Relaxed crystal structures

BeAl2GeN4 (Pc), relaxed in HSE06:
{"group": "Pn", "cell": {"a": 6.076, "b": 5.255, "c": 4.9, "beta": 90.06}, "sites": [["Al", "2a", 0, 0.8401, 0], ["Be", "2a", 0.5, 0.8301, 0.004], ["Al", "2a", 0.2507, 0.3319, 0.0005], ["Ge", "2a", 0.75, 0.3307, 0.003], ["N", "2a", 0.0026, 0.8459, 0.386], ["N", "2a", 0.4978, 0.8282, 0.3662], ["N", "2a", 0.2426, 0.3321, 0.3867], ["N", "2a", 0.7582, 0.3261, 0.3838]]}

ScAl2N3 (Cmc21), relaxed in HSE06:
{"group": "Cmc2_1", "cell": {"a": 9.824, "b": 5.645, "c": 4.963}, "sites": [["Sc", "4a", 0, 0.3215, 0], ["Al", "8b", 0.1714, 0.8356, 0.0187], ["N", "4a", 0, 0.3084, 0.4364], ["N", "8b", 0.1813, 0.8488, 0.3984]]}

LiAl3Si2N6 (Pmc21), relaxed in HSE06:
{"group": "Pmc2_1", "cell": {"a": 9.069, "b": 5.369, "c": 4.899}, "sites": [["Li", "2a", 0, 0.3374, 0], ["Si", "4c", 0.1593, 0.8412, 0.0118], ["Al", "4c", 0.3255, 0.3293, 0.0118], ["Al", "2b", 0.5, 0.8359, 0.0171], ["N", "2a", 0, 0.2975, 0.4183], ["N", "4c", 0.1795, 0.8657, 0.3648], ["N", "4c", 0.3216, 0.3318, 0.4013], ["N", "2b", 0.5, 0.8278, 0.4035]]}
